Relaxed structures from a DFT study of gaseous dmap; name: 1-dimethylamino-2-propoxyl radical

They can include metastable forms and fragments. An ion may have rearranged or come apart. Learned potentials proposed many of the starting structures.

The neutral form of the molecule with SMILES C[C@H]([O])CN(C)C (5 C, 12 H, 1 N and 1 O atoms, doublet), relaxed in ωB97X-D3(BJ):
19
pbc="F F F"
C 2.563 0.434 0.319
C 1.044 0.614 0.411
O 0.573 0.552 1.671
C 0.358 -0.577 -0.421
N -1.063 -0.59 -0.489
C -1.719 -1.034 0.727
C -1.661 0.6 -1.063
H 2.861 -0.534 0.752
H 2.903 0.48 -0.728
H 3.07 1.233 0.882
H 0.729 1.549 -0.104
H 0.719 -1.519 0.018
H 0.782 -0.471 -1.433
H -1.553 -0.329 1.567
H -1.326 -2.018 1.024
H -2.8 -1.134 0.548
H -1.149 0.86 -2.002
H -1.612 1.476 -0.383
H -2.72 0.408 -1.294

The cation of the molecule with SMILES C[C@H]([O])CN(C)C (5 C, 12 H, 1 N and 1 O atoms, charge +1, singlet), relaxed in ωB97X-D3(BJ):
19
pbc="F F F"
C 2.437 -0.273 0.504
C 1.034 0.303 0.368
O 0.451 0.649 1.616
C 0.085 -0.738 -0.231
N -1.285 -0.183 -0.334
C -2.068 -0.195 0.668
C -1.64 0.459 -1.61
H 2.431 -1.164 1.151
H 2.85 -0.547 -0.48
H 3.111 0.474 0.949
H 1.061 1.191 -0.295
H 0.047 -1.622 0.419
H 0.404 -1.041 -1.236
H 1.034 1.252 2.095
H -1.748 -0.678 1.595
H -3.052 0.277 0.593
H -1.634 -0.306 -2.399
H -0.886 1.225 -1.837
H -2.632 0.918 -1.535

The anion of the molecule with SMILES C[C@H]([O])CN(C)C (5 C, 12 H, 1 N and 1 O atoms, charge -1, singlet), relaxed in ωB97X-D3(BJ):
19
pbc="F F F"
C 2.679 -0.359 -0.292
C 1.232 -0.891 -0.092
O 0.864 -1.751 -1.065
C 0.311 0.355 0.061
N -1.055 0.059 0.504
C -1.759 1.258 0.894
C -1.807 -0.683 -0.498
H 2.738 0.202 -1.243
H 3.36 -1.222 -0.374
H 3.031 0.295 0.533
H 1.226 -1.353 0.946
H 0.746 1.041 0.813
H 0.294 0.895 -0.918
H -1.881 1.984 0.052
H -2.771 1.001 1.258
H -1.223 1.775 1.708
H -2.736 -1.082 -0.05
H -1.156 -1.491 -0.875
H -2.091 -0.033 -1.362
